Relaxed structures: amorphous SiO2/HfO2 with an oxide layer of 75% Sr and 25% U

Each slab has the added oxide between SiO2 below and HfO2 above. Learned potentials melted, quenched and relaxed it. DFT then relaxed only its middle, for up to 12 steps.

A slab (Hf24O108Si24Sr6U2), relaxed in r2SCAN:
164
Lattice="10.5 0 0 0 10.5 0 0 0 30" pbc="T T F"
O 7.549 8.555 5.475
O 10.416 8.448 5.611
O 9.002 6.321 5.656
O 5.518 10.246 5.819
O 6.22 2.295 6.006
Si 8.935 7.883 6.016
O 3.552 1.296 6.116
O 8.865 1.651 6.199
O 2.268 9.375 6.228
O 0.997 1.225 6.345
O 2.024 6.709 6.268
O 0.493 4.634 6.414
Si 5.123 1.172 6.496
O 8.237 4.099 6.466
Si 1.264 8.144 6.515
Si 6.49 9.203 6.553
Si 7.66 2.62 6.718
Si 9.44 5.14 6.684
Si 2.34 0.419 6.75
Si 1.809 5.321 7.135
Si 10.136 1.412 7.169
O 3.163 4.462 7.437
O 5.609 8.139 7.409
O 8.773 8.165 7.624
O 7.305 10.165 7.602
O 9.89 0.076 8.048
O 5.156 1.197 8.134
O 0.75 8.021 8.064
O 10.246 2.674 8.198
O 9.471 5.821 8.162
O 7.465 2.416 8.322
Si 8.641 9.618 8.326
O 2.434 0.303 8.36
O 1.423 5.681 8.688
O 5.323 3.706 8.834
Si 4.047 4.688 8.829
O 4.529 6.225 8.84
Si 0.167 6.698 8.86
Si 5.025 7.752 8.885
Si 6.013 2.256 9.031
O 3.753 8.69 9.301
Si 2.898 10.04 9.742
O 6.26 7.833 9.841
Si 10.122 2.81 9.88
O 8.53 9.16 9.899
O 3.251 4.484 10.19
O 9.503 4.29 10.257
O 3.874 0.561 10.527
O 1.21 2.785 10.464
O 0.026 6.781 10.464
O 5.953 1.962 10.631
O 9.402 1.67 10.723
Si 7.582 8.075 10.68
O 1.712 9.607 10.715
O 8.126 6.569 10.987
Si 9.454 5.668 11.1
Si 2.401 3.595 11.207
Si 4.647 1.475 11.591
Sr 2.585 7.375 11.661
O 3.441 2.599 11.965
O 7.056 8.755 12.019
Sr 0.512 0.657 12.159
O 1.886 4.753 12.241
O 4.337 8.816 12.196
O 9.852 5.303 12.608
Si 5.669 8.254 12.767
O 5.252 1.086 12.99
O 5.601 6.626 13.036
Sr 7.577 1.256 13.215
Si 0.602 4.491 13.292
O 0.551 2.893 13.403
O 2.317 7.406 13.936
O 8.811 9.615 14.029
O 6.172 8.669 14.308
O 7.836 5.896 14.384
O 0.941 5.17 14.722
Sr 2.812 3.299 14.966
U 6.217 6.277 15.042
Si 7.596 9.242 14.989
O 5.096 4.114 15.305
O 8.393 2.52 15.351
O 7.046 0.172 15.529
Hf 2.424 6.812 15.666
O 4.543 6.786 15.702
O 7.563 8.111 16.207
Sr 4.495 10.396 16.169
Sr 9.56 4.704 16.29
O 2.589 1.494 16.41
O 7.079 4.79 16.599
Si 5.844 3.669 16.656
O 2.564 8.461 16.74
O 6.091 2.086 16.84
O 2.585 5.045 16.764
U 8.216 1.452 16.962
O 10.134 1.502 17.036
Hf 1.625 1.498 18.1
O 5.776 9.682 18.097
O 8.39 10.227 18.107
O 8.404 3.388 18.229
O 5.412 4.052 18.182
O 8.727 6.507 18.159
O 0.56 3.458 18.253
Hf 7.394 8.417 18.338
O 1.053 6.747 18.399
O 6.107 6.767 18.397
O 0.608 10.154 18.376
Hf 1.96 8.715 18.644
Hf 2.012 4.819 18.652
O 3.125 0.073 18.754
Hf 7.354 5.092 18.761
O 2.95 2.901 19.008
O 3.587 8.284 19.749
O 3.555 5.277 19.849
Hf 10.014 6.725 19.847
Hf 4.809 10.121 19.767
Hf 9.808 3.176 19.916
Hf 4.623 3.352 19.913
O 8.772 8.445 19.865
Hf 9.761 10.326 19.903
O 8.705 1.508 20.032
Hf 4.865 6.795 19.982
O 5.486 1.525 20.183
O 8.771 5.006 20.213
O 0.742 1.527 20.266
O 0.79 5.004 20.372
O 6.063 4.97 20.407
O 0.774 8.466 20.372
O 6.104 8.518 20.37
O 4.848 3.259 22.016
O 10.1 3.262 22.006
O 4.849 6.756 22.015
O 10.1 6.755 22.005
O 4.853 10.256 22.014
O 10.103 10.254 22.005
O 2.128 3.251 22.207
O 7.375 3.255 22.211
O 2.128 6.75 22.21
O 7.377 6.753 22.211
O 2.13 10.251 22.204
O 7.377 10.254 22.206
Hf 1.018 1.5 22.489
Hf 6.265 1.503 22.499
Hf 1.014 5.001 22.492
Hf 6.263 5.005 22.501
Hf 1.017 8.5 22.49
Hf 6.266 8.504 22.499
Hf 3.598 3.25 23.6
Hf 8.852 3.254 23.593
Hf 3.6 6.75 23.6
Hf 8.854 6.752 23.594
Hf 3.6 10.25 23.597
Hf 8.854 10.252 23.591
O 2.453 1.499 24.021
O 4.896 1.504 23.971
O 7.708 1.503 24.021
O 10.147 1.506 23.959
O 2.452 4.998 24.022
O 4.893 5.005 23.974
O 7.706 5.003 24.024
O 10.146 5.006 23.967
O 2.453 8.502 24.021
O 4.895 8.503 23.971
O 7.707 8.505 24.022
O 10.148 8.502 23.962

A slab (Hf24O108Si24Sr6U2), relaxed in r2SCAN:
164
Lattice="10.5 0 0 0 10.5 0 0 0 30" pbc="T T F"
O 5.884 4.93 5.493
O 6.747 2.186 5.58
O 7.482 9.965 5.646
O 4.007 6.961 5.778
O 6.456 7.503 5.791
O 4.28 2.982 5.942
O 2.08 8.963 5.986
O 2.395 1.121 6.062
Si 5.82 3.424 6.149
O 1.711 3.65 6.146
O 1.597 6.34 6.115
Si 5.43 6.338 6.221
Si 7.099 0.85 6.446
Si 2.645 7.499 6.467
O 8.898 7.745 6.504
Si 7.484 8.54 6.457
Si 2.865 2.581 6.582
O 9.919 5.189 6.565
Si 1.023 4.974 6.757
Si 1.762 10.338 6.816
O 0.201 0.15 7.146
O 5.765 0.5 7.346
Si 9.241 6.435 7.394
O 8.332 1.097 7.466
O 6.34 3.605 7.69
O 5.428 6.012 7.836
O 7.07 8.876 8.005
O 7.943 5.783 8.086
O 2.886 7.628 8.072
O 3.097 2.569 8.182
Si 9.657 0.679 8.276
O 2.472 10.2 8.26
O 1.308 4.886 8.359
Si 6.574 5.019 8.473
O 10.321 6.966 8.516
Si 6.027 9.979 8.596
Si 3.154 8.936 8.994
O 10.076 2.051 9.07
O 4.735 9.194 9.124
Si 0.543 5.755 9.479
Si 2.641 2 9.699
O 9.633 10.285 9.657
O 6.455 0.316 9.96
O 6.382 4.897 10.044
O 10.041 4.602 10.152
O 1.661 0.742 10.328
O 4.085 1.651 10.283
Si 0.081 3.062 10.263
O 1.721 3.202 10.304
O 2.697 8.483 10.466
O 1.535 6.254 10.617
Si 0.107 0.494 10.909
O 4.234 6.177 10.879
Si 5.241 0.824 11.097
Si 2.866 6.993 11.203
Si 5.763 5.73 11.319
O 10.145 2.02 11.449
Sr 7.941 9.199 11.59
O 6.678 6.965 11.774
O 4.746 10.033 11.816
O 5.849 1.968 12.076
O 10.49 9.947 12.07
O 5.735 4.603 12.53
O 2.804 7.355 12.744
Sr 2.483 9.797 12.755
Si 5.994 3.123 13.191
O 7.552 2.945 13.664
O 0.37 6.661 13.669
O 7.028 9.826 13.671
O 4.278 0.325 14.239
Sr 6.788 6.995 14.216
Si 5.74 10.079 14.539
O 5.031 3.005 14.551
O 9.461 4.58 14.602
O 3.879 5.667 14.617
Hf 2.186 6.917 14.681
Si 10.041 6.113 14.924
O 1.91 8.799 14.928
Si 8.1 3.742 14.965
O 5.278 8.633 15.135
O 6.902 4.759 15.325
O 8.866 7.014 15.545
O 2.195 1.505 15.722
O 5.935 0.562 15.944
Hf 4.908 4.764 15.904
O 0.806 5.861 15.955
U 4.074 1.339 16.102
O 8.54 2.826 16.213
Sr 0.665 3.507 16.47
Sr 0.826 9.943 16.567
O 5.734 6.428 16.708
O 3.126 6.956 16.792
O 3.687 3.44 16.95
Hf 4.829 8.136 17.025
O 3.491 9.918 17.045
Sr 7.988 6.571 17.84
O 9.938 1.659 18.143
O 9.497 4.536 18.242
O 6.437 8.569 18.201
U 8.335 2.91 18.443
O 6.77 4.378 18.38
O 4.363 1.393 18.472
O 7.11 1.413 18.527
O 1.602 4.707 18.544
O 1.476 8.483 18.552
O 1.898 1.329 18.697
Hf 2.61 6.564 18.674
Hf 3.122 3.161 19.055
O 4.04 8.051 19.101
Hf 3.071 10.12 19.08
O 4.07 5.19 19.167
O 9.734 6.678 19.819
O 9.807 10.056 19.896
Hf 0.329 1.291 20.051
Hf 5.802 1.316 20.109
Hf 5.789 4.712 20.126
Hf 0.22 4.84 20.076
Hf 5.863 8.532 20.107
Hf 0.262 8.375 20.184
O 9.698 3.042 20.294
O 4.55 3.016 20.401
O 4.538 10.177 20.376
O 6.619 6.594 20.454
O 1.744 3.144 20.584
O 7.037 3.06 20.591
O 1.704 6.563 20.561
O 1.747 10.087 20.637
O 6.995 10.119 20.633
O 5.804 1.348 22.244
O 0.553 1.351 22.242
O 5.8 4.838 22.246
O 0.551 8.337 22.242
O 5.802 8.338 22.24
O 0.549 4.838 22.253
O 3.077 1.341 22.433
O 8.327 1.344 22.441
O 3.074 4.837 22.447
O 8.325 4.841 22.45
O 3.073 8.335 22.431
O 8.324 8.342 22.438
Hf 1.957 3.088 22.732
Hf 7.209 3.092 22.734
Hf 1.957 6.585 22.732
Hf 7.209 6.59 22.729
Hf 1.962 10.089 22.719
Hf 7.212 10.093 22.728
Hf 4.543 1.338 23.824
Hf 9.797 1.342 23.827
Hf 4.545 4.836 23.829
Hf 9.793 4.84 23.836
Hf 4.542 8.335 23.819
Hf 9.793 8.341 23.825
O 0.585 3.088 24.206
O 5.833 3.09 24.203
O 0.584 6.593 24.203
O 5.833 6.59 24.196
O 0.585 10.093 24.187
O 3.394 10.086 24.245
O 5.833 10.089 24.191
O 3.394 3.084 24.258
O 8.645 3.091 24.263
O 3.395 6.591 24.255
O 8.643 6.596 24.257
O 8.646 10.091 24.256

A slab (Hf24O108Si24Sr6U2), relaxed in r2SCAN:
164
Lattice="10.5 0 0 0 10.5 0 0 0 30" pbc="T T F"
O 0.84 8.941 5.456
O 9.098 7.178 5.698
O 3.725 9.862 5.719
O 5.346 7.885 5.775
O 6.382 10.398 5.91
O 1.665 0.791 6.023
O 8.989 4.465 5.96
O 8.192 1.866 6.115
O 2.261 3.598 6.187
O 4.191 5.452 6.151
O 6.791 5.821 6.176
Si 9.937 8.491 6.235
Si 2.143 9.735 6.16
Si 5.168 9.394 6.343
O 8.937 9.77 6.324
Si 8.383 5.905 6.445
Si 7.77 0.373 6.623
Si 5.375 6.476 6.573
Si 1.586 2.216 6.785
Si 9.028 3.075 6.812
O 0.037 2.566 6.991
Si 2.922 4.879 6.979
O 1.899 6.135 7.218
O 2.336 8.826 7.521
O 10.449 7.977 7.689
Si 1.474 7.513 7.998
O 5.347 9.317 7.971
O 8.534 5.994 8.07
O 7.542 0.557 8.219
O 2.355 1.893 8.171
O 5.153 6.781 8.171
O 8.458 3.424 8.31
O 3.437 4.273 8.41
Si 5.214 8.133 9.086
Si 2.932 2.97 9.225
Si 8.52 4.809 9.18
O 1.668 7.223 9.544
Si 7.733 1.048 9.763
O 10.033 4.795 9.795
O 4.049 2.046 9.91
O 6.644 2.193 10.143
O 6.505 7.968 10.111
O 4.001 8.313 10.074
O 9.252 1.478 10.213
O 1.792 3.396 10.244
O 7.464 4.945 10.396
O 7.469 10.278 10.712
Si 0.561 4.213 10.879
Si 5.253 2.385 10.989
Si 1.131 7.114 11.038
O 10.103 7.605 11.079
Sr 4.212 6.127 11.443
Si 6.858 8.96 11.358
Sr 3.051 10.18 11.39
O 1.302 5.539 11.492
O 4.842 3.775 11.649
Si 10.041 1.554 11.656
O 0.782 0.599 11.91
O 10.379 3.164 11.885
O 5.114 1.172 12.03
Si 7.425 5.026 12.062
O 2.103 7.823 12.112
O 5.601 9.353 12.301
O 8.846 5.782 12.448
Si 9.237 7.364 12.445
O 7.939 8.304 12.378
O 7.455 3.5 12.673
O 6.24 5.894 12.675
O 8.963 1.26 12.888
Si 5.447 0.148 13.443
Si 7.894 2.256 13.641
O 10.213 7.808 13.666
O 3.881 0.502 13.949
O 6.584 1.337 13.999
O 0.752 5.068 13.99
O 3.458 6.098 14.014
U 1.66 6.878 14.248
Sr 4.567 3.254 14.267
Sr 0.208 10.39 14.527
O 5.586 9.518 14.726
O 8.639 2.905 14.911
O 2.189 8.711 14.91
Sr 5.936 6.847 14.952
O 8.338 5.956 15.12
U 9.725 4.736 15.467
Hf 3.855 9.865 15.708
O 1.963 1.049 15.937
O 0.527 6.476 15.94
O 5.543 4.561 16.057
O 0.675 3.425 16.412
Si 2.002 2.442 16.718
O 3.392 3.235 16.682
O 4.485 8.11 16.728
O 9.904 10.133 16.746
O 4.622 0.649 16.948
O 9.087 4.753 17.379
Hf 5.066 3.974 17.81
Sr 10.359 7.685 17.935
Hf 0.111 0.371 18.328
O 1.496 2.193 18.318
O 1.598 9.435 18.3
O 6.416 2.476 18.356
O 6.671 9.227 18.403
O 0.958 5.554 18.546
O 5.943 5.807 18.498
Hf 5.139 7.772 18.547
Hf 5.5 0.51 18.664
Hf 10.365 3.867 18.694
O 9.38 2.013 18.922
O 3.497 4.2 19.331
O 3.446 7.187 19.417
O 4.333 9.498 19.427
O 8.594 7.225 19.466
O 9.55 9.755 19.535
O 4.259 1.585 19.752
Hf 7.679 2.492 19.987
O 8.837 4.284 19.954
Hf 2.251 5.712 19.993
Hf 7.376 5.764 20.018
Hf 7.835 9.044 20.038
Hf 2.442 9.104 20.014
Hf 2.579 2.347 20.106
O 6.89 0.561 20.372
O 1.521 0.536 20.465
O 1.124 3.9 20.529
O 6.307 7.525 20.545
O 6.388 3.986 20.569
O 1.213 7.528 20.556
O 2.403 2.261 22.175
O 7.652 2.273 22.167
O 2.405 5.767 22.174
O 7.655 5.759 22.167
O 2.401 9.264 22.175
O 7.65 9.26 22.166
O 5.126 2.266 22.361
O 10.378 2.266 22.361
O 5.128 5.764 22.359
O 10.381 5.767 22.366
O 5.124 9.266 22.362
O 10.375 9.266 22.361
Hf 6.241 0.515 22.65
Hf 6.244 7.515 22.649
Hf 0.995 0.515 22.657
Hf 0.998 4.015 22.657
Hf 6.249 4.015 22.652
Hf 0.997 7.516 22.659
Hf 8.908 9.263 23.75
Hf 3.663 2.263 23.757
Hf 8.91 2.265 23.751
Hf 3.665 5.763 23.755
Hf 8.91 5.763 23.753
Hf 3.66 9.263 23.758
O 2.369 0.514 24.129
O 7.618 0.516 24.115
O 2.374 4.016 24.127
O 7.621 4.017 24.128
O 2.372 7.516 24.131
O 7.62 7.512 24.119
O 4.811 0.515 24.182
O 10.058 0.515 24.179
O 4.816 4.014 24.18
O 10.063 4.013 24.181
O 4.814 7.513 24.178
O 10.06 7.516 24.182

A slab (Hf24O108Si24Sr6U2), relaxed in r2SCAN:
164
Lattice="10.5 0 0 0 10.5 0 0 0 30" pbc="T T F"
O 9.739 0.756 5.456
O 1.187 9.284 5.585
O 9.006 8.667 5.783
O 8.738 3.546 5.882
O 8.251 6.157 5.867
Si 10.173 9.781 6.042
O 2.245 6.961 6.242
O 3.973 8.956 6.185
O 6.047 0.08 6.301
Si 9.345 2.083 6.366
O 5.645 2.652 6.392
O 3.972 4.904 6.391
O 6.487 8.022 6.454
Si 2.411 8.58 6.457
Si 8.047 7.609 6.58
Si 8.325 4.835 6.804
O 3.032 2.526 6.91
Si 5.438 9.182 6.86
O 0.265 2.458 7.032
Si 4.377 3.445 7.024
Si 6.451 1.424 7.104
O 8.058 1.578 7.226
Si 2.793 5.747 7.171
O 1.712 4.614 7.642
Si 1.647 2.975 7.665
O 6.914 4.845 7.651
O 10.213 9.863 7.663
O 9.506 5.06 7.917
O 2.159 9.079 7.993
O 8.411 7.379 8.189
O 3.34 6.514 8.483
O 5.422 9.258 8.503
O 5.941 1.275 8.637
O 4.755 3.789 8.584
O 0.404 7.352 8.586
Si 0.667 8.96 8.607
Si 9.608 6.411 8.815
Si 6.05 4.673 9.032
O 1.731 2.239 9.094
Si 6.157 10.362 9.497
O 5.532 6.026 9.746
O 9.652 1.966 9.919
Si 3.983 6.495 9.934
O 7.716 10.448 9.929
O 6.888 3.85 10.109
O 0.656 9.505 10.109
Si 0.631 2.43 10.342
O 9.279 6.093 10.352
Sr 3.726 1.826 10.549
O 0.963 3.97 10.67
O 4.051 7.889 10.67
Si 8.672 0.971 10.847
O 5.242 10.272 10.822
O 3.203 5.421 10.856
O 2.777 10.147 11.246
O 1.249 1.471 11.467
Si 4.084 9.273 11.541
Si 6.67 3.242 11.64
Si 1.828 4.974 11.62
Si 0.999 10.274 11.57
O 9.67 0.082 11.733
O 7.733 1.998 11.662
O 5.193 2.77 11.921
Si 9.734 5.94 11.928
O 0.864 6.248 11.851
O 9.565 4.455 12.592
O 6.953 4.464 12.682
O 2.342 4.172 12.919
O 8.862 6.827 12.94
O 4.464 8.852 13.011
O 1.085 9.659 13.046
Sr 5.463 6.544 13.086
Sr 9.37 9.091 13.835
O 7.775 0.495 13.966
O 3.508 6.176 14.291
U 8.33 4.715 14.352
Si 2.493 4.947 14.401
O 0.964 5.473 14.605
Sr 2.639 8.769 14.756
O 9.355 3.06 14.895
O 7.076 5.992 14.883
O 6.83 3.134 15.187
O 0.359 7.972 15.257
Sr 0.996 2.022 15.503
O 2.754 3.817 15.515
U 7.893 1.403 15.611
Sr 4.512 2.233 15.736
Si 0.487 6.498 15.78
O 9.562 0.231 16.046
O 2.687 0.416 16.075
O 6.167 0.379 16.175
O 9.586 5.732 16.212
O 1.566 6.492 17.002
O 7.957 1.438 17.768
O 0.812 1.429 17.852
O 4.431 3.988 17.944
O 4.433 6.5 17.948
O 4.399 1.333 17.966
O 7.773 4.044 17.994
O 7.719 6.542 18.044
O 4.353 9.303 17.987
O 0.891 9.35 18.008
Hf 2.627 0.158 18.065
O 0.799 4.208 18.068
O 7.883 9.395 18.058
Hf 6.054 0.046 18.217
Hf 9.682 0.073 18.21
Hf 2.721 5.271 18.166
Hf 9.416 5.255 18.211
Hf 6.084 5.391 18.451
O 9.822 6.835 19.362
Hf 0.848 2.723 19.481
Hf 4.36 2.66 19.519
Hf 7.87 2.668 19.525
O 2.498 6.767 19.54
Hf 4.332 7.94 19.477
Hf 7.857 7.981 19.483
Hf 0.927 8.074 19.55
O 2.576 1.574 19.638
O 6.178 1.521 19.675
O 9.597 1.527 19.692
O 2.658 4.084 19.918
O 6.069 6.798 19.879
O 6.103 9.283 19.924
O 6.101 4.061 19.998
O 9.528 4.073 19.964
O 2.645 9.311 19.962
O 9.631 9.309 19.958
O 0.843 2.918 21.629
O 4.367 2.919 21.631
O 7.855 2.916 21.634
O 0.857 8.169 21.627
O 4.377 8.17 21.624
O 7.867 8.167 21.629
O 0.858 0.196 21.82
O 4.363 0.198 21.818
O 7.861 0.198 21.826
O 0.86 5.444 21.827
O 4.365 5.445 21.828
O 7.861 5.447 21.833
Hf 2.61 4.338 22.111
Hf 6.113 4.332 22.12
Hf 9.607 4.332 22.117
Hf 2.612 9.587 22.104
Hf 6.114 9.583 22.108
Hf 9.609 9.582 22.11
Hf 0.854 1.669 23.212
Hf 4.359 1.668 23.212
Hf 7.857 1.669 23.219
Hf 0.863 6.921 23.213
Hf 4.368 6.923 23.212
Hf 7.866 6.923 23.219
O 2.608 0.528 23.63
O 6.105 0.523 23.635
O 9.61 0.523 23.637
O 2.602 2.968 23.579
O 6.107 2.966 23.597
O 9.601 2.966 23.595
O 2.614 5.781 23.636
O 6.113 5.777 23.644
O 9.616 5.776 23.641
O 2.618 8.221 23.576
O 6.118 8.219 23.587
O 9.614 8.218 23.59

A slab (Hf24O108Si24Sr6U2), relaxed in r2SCAN:
164
Lattice="10.5 0 0 0 10.5 0 0 0 29" pbc="T T F"
O 8.508 2.124 5.187
O 2.84 7.321 5.237
O 8 7.351 5.198
O 0.157 7.94 5.155
O 0.565 1.267 5.342
O 5.884 2.443 5.427
O 5.411 6.386 5.402
O 2.162 9.77 5.351
O 3.276 1.653 5.558
O 7.429 4.682 5.555
O 9.048 9.944 5.553
Si 1.643 8.293 5.734
Si 9.534 1 5.82
Si 9.2 8.319 5.804
Si 7.337 3.072 5.861
Si 6.974 6.236 5.874
Si 1.981 0.748 5.967
Si 3.934 6.487 6.096
O 3.195 5.057 6.322
Si 4.66 1.943 6.376
O 4.979 0.571 7.192
O 1.437 8.235 7.331
O 9.583 1.3 7.423
O 9.196 7.953 7.407
O 7.467 2.858 7.469
O 4.41 3.12 7.466
O 7.012 6.582 7.475
O 4.149 7.168 7.538
O 1.915 0.639 7.612
Si 3.121 4.091 7.609
O 1.792 3.168 7.741
O 7.395 0.229 8.039
Si 8.22 1.629 8.227
Si 5.835 0.018 8.445
Si 8.152 7.243 8.435
Si 1.863 1.843 8.704
O 5.41 9.04 8.816
Si 1.57 8.113 8.944
O 3.225 4.934 9.004
Si 4.487 7.75 8.967
O 8.916 6.027 9.186
O 0.936 6.694 9.413
O 3.067 8.151 9.582
O 7.712 8.31 9.563
O 0.905 9.394 9.621
O 5.554 1.054 9.651
O 0.656 1.483 9.72
O 3.137 2.04 9.706
O 8.35 1.976 9.793
O 5.164 6.536 9.818
O 5.222 3.73 10.105
Si 4.338 5.16 10.149
Si 4.629 2.184 10.283
Si 10.115 6.285 10.264
Si 0.345 0.086 10.529
O 9.247 10.205 10.657
Si 8.518 8.775 10.906
O 9.726 7.681 11.051
Si 8.118 1.893 11.425
O 10.155 5.24 11.444
O 4.091 5.207 11.733
O 7.433 3.29 11.79
O 4.76 2.008 11.906
O 0.97 0.216 12.012
O 7.064 0.763 11.981
O 9.494 1.825 12.289
O 7.729 8.52 12.265
Hf 5.864 4.228 12.38
O 4.84 9.787 12.391
Si 5.55 0.657 12.611
O 6.928 5.837 12.628
Si 0.03 0.904 13.239
Sr 0.755 4.066 13.222
U 8.885 6.671 13.246
Sr 5.536 7.716 13.226
O 0.195 7.133 13.583
O 9.926 10.18 14.056
O 5.578 1.006 14.218
O 0.793 1.928 14.188
O 5.516 3.655 14.189
O 9.173 5.006 14.274
O 2.528 4.846 14.652
O 7.693 7.408 14.716
Sr 1.391 8.799 14.943
O 5.04 6.016 15.126
Si 5.433 2.337 15.169
Sr 8.285 9.789 15.682
O 4.007 2.56 15.918
Sr 7.389 5.063 15.938
O 6.77 2.478 16.048
U 3.698 5.05 16.105
O 10.149 8.303 16.192
O 2.863 6.95 16.43
Sr 0.012 2.355 17.279
O 2.227 4.049 17.546
O 8.486 1.052 17.63
O 2.011 1.085 17.655
O 8.485 3.812 17.78
O 5.148 3.912 17.774
O 8.465 6.485 17.849
O 5.25 1.224 17.921
O 5.245 6.449 17.86
O 5.218 8.971 17.906
Hf 10.187 7.847 18.047
O 1.702 8.774 17.999
O 8.414 8.988 18.027
Hf 3.541 2.276 18.093
Hf 7.001 2.33 18.134
Hf 3.531 7.789 18.199
Hf 6.857 7.652 18.468
O 0.222 6.08 18.908
Hf 8.731 4.998 19.344
O 10.493 0.923 19.396
Hf 1.687 4.818 19.448
Hf 5.193 5.043 19.45
O 3.266 6.165 19.375
Hf 1.696 10.363 19.356
Hf 8.748 10.449 19.436
Hf 5.209 10.363 19.477
O 3.453 0.952 19.701
O 6.984 0.975 19.724
O 3.458 3.614 19.846
O 6.893 3.673 19.82
O 6.919 6.174 19.81
O 10.337 8.916 19.847
O 10.445 3.76 19.854
O 3.496 8.934 19.9
O 6.815 8.928 19.98
O 5.174 4.837 21.549
O 8.675 4.831 21.546
O 5.175 10.086 21.547
O 8.672 10.082 21.547
O 1.677 4.83 21.551
O 1.678 10.079 21.55
O 1.674 2.301 21.743
O 5.174 2.309 21.741
O 8.676 2.304 21.743
O 1.674 7.551 21.744
O 5.175 7.559 21.747
O 8.675 7.554 21.738
Hf 3.424 3.422 22.032
Hf 6.925 3.423 22.03
Hf 10.426 3.418 22.032
Hf 3.423 8.671 22.034
Hf 6.925 8.673 22.03
Hf 10.425 8.668 22.029
Hf 1.674 0.832 23.134
Hf 5.174 0.836 23.131
Hf 8.673 0.833 23.132
Hf 1.674 6.082 23.136
Hf 5.174 6.085 23.135
Hf 8.674 6.084 23.13
O 3.426 4.79 23.507
O 6.925 4.79 23.504
O 10.424 4.788 23.504
O 3.426 10.04 23.508
O 6.925 10.04 23.505
O 10.423 10.038 23.501
O 3.424 1.981 23.558
O 6.923 1.983 23.556
O 10.424 1.98 23.562
O 3.422 7.231 23.562
O 6.928 7.233 23.557
O 10.422 7.231 23.559

A slab (Hf24O108Si24Sr6U2), relaxed in r2SCAN:
164
Lattice="10.5 0 0 0 10.5 0 0 0 30" pbc="T T F"
O 2.934 7.616 5.365
O 2.021 5.082 5.518
O 2.283 10.496 5.733
O 10.009 3.853 5.884
O 4.697 5.555 5.923
Si 3.159 6.142 6.049
O 1.854 2.555 6.138
O 7.084 4.106 6.139
Si 2.674 8.983 6.247
Si 1.091 3.98 6.317
O 6.705 0.15 6.497
Si 2.622 1.268 6.717
O 4.266 1.364 6.705
Si 8.585 3.684 6.73
O 9.384 10.019 6.694
Si 6.032 5.204 6.813
O 4.204 9.258 6.824
Si 5.177 0.056 7.104
O 8.49 2.088 7.074
O 6.965 6.523 7.066
O 1.292 8.655 7.078
Si 8.154 0.487 7.225
O 9.471 7.399 7.297
Si 10.236 8.835 7.49
O 2.877 6.383 7.636
O 1.141 4.42 7.883
O 8.774 4.814 7.911
Si 8.352 6.4 7.929
O 2.164 1.002 8.277
O 5.543 4.683 8.287
Si 2.068 5.465 8.699
O 5.476 10.496 8.667
O 8.065 0.122 8.803
O 10.206 9.215 9.07
O 3.197 4.625 9.51
O 7.932 6.686 9.467
Si 4.771 5.147 9.634
O 4.748 6.806 9.566
O 1.392 6.518 9.745
Si 2.273 1.2 9.911
Si 8.983 9.863 9.921
Si 5.113 0.266 10.18
O 3.885 1.333 10.335
O 1.473 2.372 10.616
O 1.933 10.232 10.571
O 8.006 8.879 10.733
O 6.445 0.91 10.796
O 4.727 9.319 10.784
Si 7.677 7.315 10.936
Si 4.712 7.714 10.899
O 5.202 4.598 11.048
O 9.886 0.017 11.124
Si 1.732 6.853 11.335
O 7.713 3.273 11.501
O 6.153 7.293 11.618
O 3.291 7.383 11.648
Si 0.786 9.837 11.619
O 0.794 8.188 11.774
Si 7.052 1.903 11.893
Sr 10.147 3.684 11.972
O 8.584 6.513 11.993
Sr 3.192 3.569 12.072
O 1.478 5.508 12.13
O 8.147 1.085 12.789
O 5.737 2.005 12.984
Sr 6.544 4.756 13.1
O 1.158 10.443 13.117
O 5.703 9.789 13.511
O 1.036 2.535 13.857
O 10.024 5.363 13.982
U 9.409 7.088 14.01
Si 5.7 0.797 14.098
O 4.266 4.473 14.06
O 8.512 8.754 14.11
Si 0.778 1.039 14.319
Si 8.429 1.605 14.307
O 8.542 3.172 14.44
Sr 3.124 9.32 14.364
O 7.421 6.539 14.59
O 4.625 7.402 14.658
Hf 6.417 8.288 14.735
O 9.742 0.81 14.815
O 0.978 7.887 14.75
O 7.058 1.034 15.054
O 4.581 0.803 15.239
Hf 3.747 5.733 15.34
O 1.652 0.543 15.645
Sr 10.414 3.832 15.95
O 1.832 5.656 16.109
O 9.694 6.817 16.243
O 6.398 9.158 16.458
O 2.839 8.532 16.707
U 1.034 7.484 16.759
Hf 5.937 0.74 16.954
O 4.616 5.375 17.006
O 0.166 9.436 17.023
Si 0.981 0.361 17.185
O 0.178 1.732 17.452
O 5.311 2.518 17.452
O 7.732 0.957 17.757
Sr 8.455 9.031 18.075
O 9.234 3.871 18.256
O 2.022 0.078 18.458
O 4.709 0.207 18.496
O 2.773 3.791 18.719
O 10.459 6.883 18.718
O 2.481 7.106 18.691
Hf 3.66 8.993 18.651
Hf 9.041 1.846 18.948
Hf 4.096 5.586 18.857
O 5.012 7.457 18.906
Hf 4.339 2.428 19.108
O 7.663 6.917 19.095
Hf 9.019 5.508 19.281
O 9.877 0.089 19.352
O 5.29 4.184 19.693
O 6.917 9.565 20.092
Hf 1.515 3.718 20.349
Hf 1.027 0.283 20.422
Hf 1.317 7.034 20.356
Hf 6.364 7.686 20.426
O 0.861 8.856 20.493
O 2.673 1.986 20.564
O 0.094 2.291 20.562
O 2.832 5.477 20.629
O 3.582 8.906 20.625
O 8.02 1.582 20.651
O 0.088 5.343 20.738
O 5.273 1.952 20.875
O 8.081 4.766 20.895
Hf 6.449 0.419 21.557
O 5.437 6.099 21.599
Hf 6.353 3.92 21.661
O 7.888 7.329 21.915
O 2.293 0.062 22.21
O 5.821 8.754 22.212
O 10.304 0.037 22.334
O 1.929 3.918 22.336
O 2.147 7.178 22.35
Hf 3.505 1.926 22.472
Hf 9.111 1.783 22.625
O 4.553 3.744 22.625
Hf 3.447 5.539 22.65
Hf 9.144 5.606 22.59
O 10.19 7.396 22.588
Hf 3.736 8.963 22.659
O 7.205 2.54 22.763
O 9.799 3.702 22.829
O 4.732 0.386 22.897
O 7.803 0.199 22.993
Hf 8.806 8.905 22.995
O 7.235 5.118 23.37
Hf 6.361 6.982 23.449
O 4.366 7.129 23.71
Hf 1.112 0.136 23.923
Hf 0.936 3.751 24.03
Hf 1.05 7.289 24.049
O 2.324 1.967 24.135
O 10.32 1.786 24.317
O 2.405 9.014 24.289
O 2.317 5.393 24.358
O 10.34 5.576 24.37
O 7.637 8.109 24.4
O 10.378 9.046 24.474
